Relaxed structures: P2/c ScTaO4(010) on P63mc ZnO(10-10)

2 cells of ScTaO4(010) on 3 of ZnO(10-10), with [001] along [0001]; the film is strained by +2.8% and +0.0% in the plane and −1.1% along its normal. The learned potential PET-MAD placed the film on the substrate, for up to three pairs of terminations. DFT then relaxed up to 6 Å on each side of the interface, with the rest of the substrate held and the rest of the film rigid, and the same atoms of each slab alone.

The interface (112 O, 16 Sc, 16 Ta and 48 Zn atoms), relaxed in r2SCAN+rVV10:
192
Lattice="0 5.2019 0 -9.6961 0 0 0 0 57.6" pbc="T T F"
O -8.083 3.217 7.178
O -4.851 3.217 7.178
O -1.619 3.217 7.178
Zn -8.087 5.027 7.502
Zn -4.855 5.027 7.502
Zn -1.623 5.027 7.502
Zn -6.467 2.608 7.98
Zn -3.235 2.608 7.98
Zn -0.003 2.608 7.98
O -6.471 0.644 8.107
O -3.239 0.644 8.107
O -0.007 0.644 8.107
O -6.465 3.235 9.937
O -3.233 3.235 9.937
O -0.001 3.235 9.937
Zn -6.465 5.194 10.009
Zn -3.233 5.194 10.009
Zn -0.001 5.194 10.009
O -8.081 0.644 10.886
O -4.849 0.644 10.886
O -1.617 0.644 10.886
Zn -8.081 2.624 10.854
Zn -4.849 2.624 10.854
Zn -1.617 2.624 10.854
Zn -8.08 0.002 12.74
Zn -4.848 0.002 12.74
Zn -1.616 0.002 12.74
O -8.08 3.228 12.74
O -4.848 3.228 12.74
O -1.616 3.228 12.74
O -6.464 0.627 13.673
O -3.232 0.627 13.673
O 0 0.627 13.673
Zn -6.464 2.603 13.673
Zn -3.232 2.603 13.673
Zn 0 2.603 13.673
Zn -6.464 0.002 15.539
Zn -3.232 0.002 15.539
Zn 0 0.002 15.539
O -6.464 3.228 15.539
O -3.232 3.228 15.539
O 0 3.228 15.539
O -8.08 0.627 16.472
O -4.848 0.627 16.472
O -1.616 0.627 16.472
Zn -8.08 2.603 16.472
Zn -4.848 2.603 16.472
Zn -1.616 2.603 16.472
Zn -8.08 0.002 18.338
Zn -4.848 0.002 18.338
Zn -1.616 0.002 18.338
O -8.08 3.228 18.338
O -4.848 3.228 18.338
O -1.616 3.228 18.338
O -6.464 0.627 19.271
O -3.232 0.627 19.271
O 0 0.627 19.271
Zn -6.464 2.603 19.271
Zn -3.232 2.603 19.271
Zn 0 2.603 19.271
Zn -6.464 0.002 21.137
Zn -3.232 0.002 21.137
Zn 0 0.002 21.137
O -6.464 3.228 21.137
O -3.232 3.228 21.137
O 0 3.228 21.137
O -8.08 0.627 22.07
O -4.848 0.627 22.07
O -1.616 0.627 22.07
Zn -8.08 2.603 22.07
Zn -4.848 2.603 22.07
Zn -1.616 2.603 22.07
Zn -4.925 0.018 23.924
O -8.074 3.248 23.931
O -1.568 3.216 23.915
O -4.896 3.251 23.919
Zn -1.555 5.184 23.921
Zn -8.072 0.028 23.985
O -3.235 0.629 24.715
Zn -3.239 2.589 24.715
Zn -9.662 2.562 24.861
Zn -6.487 2.666 24.927
O -0.003 0.584 24.955
O -6.463 0.682 24.956
Zn -3.27 5.162 26.51
O -3.194 3.209 26.555
O -9.693 3.144 26.722
O -6.468 3.377 26.769
Zn -6.365 0.164 26.888
Zn -0.053 5.123 26.873
Zn -1.641 2.423 27.447
Zn -4.796 2.739 27.564
O -1.788 0.42 27.692
O -8.113 0.668 27.713
O -4.636 0.794 27.705
Zn -8.063 2.74 27.797
O -4.391 3.798 29.254
O -9.147 3.855 29.323
Sc -3.192 0.442 29.382
O -6.849 2.221 29.407
O -2.041 2.36 29.379
Sc -8.039 0.426 29.753
Ta -5.554 3.013 30.508
Ta -0.763 3.153 30.489
O -4.499 1.348 30.79
O -9.407 1.45 30.813
O -6.607 4.699 30.838
O -1.804 4.816 30.775
O -6.604 2.078 32.106
O -1.747 2.19 32.099
O -4.524 3.985 32.074
O -9.376 4.092 32.061
Ta -5.548 0.443 32.446
Ta -0.75 0.521 32.438
Sc -7.999 3.083 33.279
Sc -3.148 3.08 33.303
O -9.144 1.301 33.587
O -4.279 1.276 33.588
O -6.841 4.853 33.596
O -2.011 4.882 33.581
O -6.852 2.269 34.914
O -2.004 2.269 34.914
O -9.137 3.891 34.917
O -4.289 3.891 34.917
Sc -7.997 0.48 35.238
Sc -3.149 0.48 35.238
Ta -5.573 3.081 36.062
Ta -0.725 3.081 36.062
O -9.371 1.441 36.464
O -4.523 1.441 36.464
O -6.617 4.725 36.462
O -1.769 4.725 36.462
O -6.618 2.122 37.664
O -1.77 2.122 37.664
O -9.375 4.039 37.666
O -4.527 4.039 37.666
Ta -5.574 0.48 38.065
Ta -0.726 0.48 38.065
Sc -7.998 3.079 38.89
Sc -3.15 3.079 38.89
O -9.136 1.289 39.21
O -4.288 1.289 39.21
O -6.856 4.871 39.211
O -2.008 4.871 39.211
O -6.852 2.269 40.53
O -2.004 2.269 40.53
O -9.137 3.891 40.533
O -4.289 3.891 40.533
Sc -7.997 0.48 40.854
Sc -3.149 0.48 40.854
Ta -5.573 3.081 41.677
Ta -0.725 3.081 41.677
O -9.371 1.441 42.08
O -4.523 1.441 42.08
O -6.617 4.725 42.078
O -1.769 4.725 42.078
O -6.618 2.122 43.28
O -1.77 2.122 43.28
O -9.375 4.039 43.281
O -4.527 4.039 43.281
Ta -5.574 0.48 43.681
Ta -0.726 0.48 43.681
Sc -7.998 3.079 44.505
Sc -3.15 3.079 44.505
O -9.136 1.289 44.826
O -4.288 1.289 44.826
O -6.856 4.871 44.827
O -2.008 4.871 44.827
O -6.85 2.26 46.124
O -2.002 2.26 46.124
O -9.141 3.902 46.127
O -4.293 3.902 46.127
Sc -7.997 0.48 46.483
Sc -3.149 0.48 46.483
Ta -5.572 3.08 47.249
Ta -0.725 3.08 47.249
O -9.367 1.473 47.687
O -4.519 1.473 47.687
O -6.624 4.695 47.688
O -1.776 4.695 47.688
O -6.662 2.078 48.864
O -1.814 2.078 48.864
O -9.339 4.081 48.869
O -4.491 4.081 48.869
Ta -5.58 0.477 49.37
Ta -0.732 0.477 49.37
Sc -8.002 3.075 49.893
Sc -3.154 3.075 49.893
O -9.261 1.483 50.43
O -4.413 1.483 50.43
O -6.747 4.676 50.428
O -1.899 4.676 50.428

The strained slab of P2/c ScTaO4(010) alone (64 O, 16 Sc and 16 Ta atoms), relaxed in r2SCAN+rVV10:
96
Lattice="0 5.2019 0 -9.6961 0 0 0 0 34.56" pbc="T T F"
O -6.744 2.079 6.721
O -1.896 2.079 6.721
O -9.255 4.076 6.721
O -4.407 4.076 6.721
Sc -8 0.475 7.239
Sc -3.152 0.475 7.239
Ta -5.575 3.077 7.782
Ta -0.727 3.077 7.782
O -9.336 1.472 8.276
O -4.488 1.472 8.276
O -6.661 4.684 8.277
O -1.812 4.684 8.277
O -6.624 2.093 9.466
O -1.776 2.093 9.466
O -9.371 4.064 9.465
O -4.523 4.064 9.466
Ta -5.574 0.477 9.894
Ta -0.726 0.477 9.894
Sc -7.998 3.078 10.671
Sc -3.15 3.078 10.671
O -9.143 1.295 11.02
O -4.295 1.295 11.02
O -6.852 4.86 11.021
O -2.004 4.86 11.021
O -6.854 2.266 12.323
O -2.006 2.266 12.323
O -9.139 3.888 12.326
O -4.29 3.888 12.326
Sc -7.998 0.477 12.647
Sc -3.15 0.477 12.647
Ta -5.575 3.078 13.471
Ta -0.727 3.078 13.471
O -9.373 1.438 13.873
O -4.525 1.438 13.873
O -6.619 4.722 13.871
O -1.77 4.722 13.871
O -6.62 2.119 15.073
O -1.772 2.119 15.073
O -9.376 4.036 15.075
O -4.528 4.036 15.075
Ta -5.575 0.477 15.474
Ta -0.727 0.477 15.474
Sc -7.999 3.076 16.299
Sc -3.151 3.076 16.299
O -9.137 1.286 16.619
O -4.289 1.286 16.619
O -6.857 4.868 16.62
O -2.009 4.868 16.62
O -6.854 2.266 17.939
O -2.006 2.266 17.939
O -9.139 3.888 17.942
O -4.29 3.888 17.942
Sc -7.998 0.477 18.263
Sc -3.15 0.477 18.263
Ta -5.575 3.078 19.086
Ta -0.727 3.078 19.086
O -9.373 1.438 19.489
O -4.525 1.438 19.489
O -6.619 4.722 19.487
O -1.77 4.722 19.487
O -6.62 2.119 20.689
O -1.772 2.119 20.689
O -9.376 4.036 20.69
O -4.528 4.036 20.69
Ta -5.575 0.477 21.09
Ta -0.727 0.477 21.09
Sc -7.999 3.076 21.914
Sc -3.151 3.076 21.914
O -9.137 1.286 22.235
O -4.289 1.286 22.235
O -6.857 4.868 22.236
O -2.009 4.868 22.236
O -6.851 2.256 23.533
O -2.003 2.256 23.533
O -9.143 3.899 23.536
O -4.295 3.899 23.536
Sc -7.998 0.477 23.892
Sc -3.15 0.477 23.892
Ta -5.574 3.077 24.658
Ta -0.726 3.077 24.658
O -9.369 1.47 25.096
O -4.521 1.47 25.096
O -6.626 4.692 25.097
O -1.778 4.692 25.097
O -6.663 2.075 26.273
O -1.815 2.075 26.273
O -9.341 4.078 26.278
O -4.493 4.078 26.278
Ta -5.582 0.474 26.778
Ta -0.734 0.474 26.778
Sc -8.004 3.072 27.302
Sc -3.156 3.072 27.302
O -9.263 1.48 27.839
O -4.415 1.48 27.839
O -6.749 4.673 27.837
O -1.901 4.673 27.837
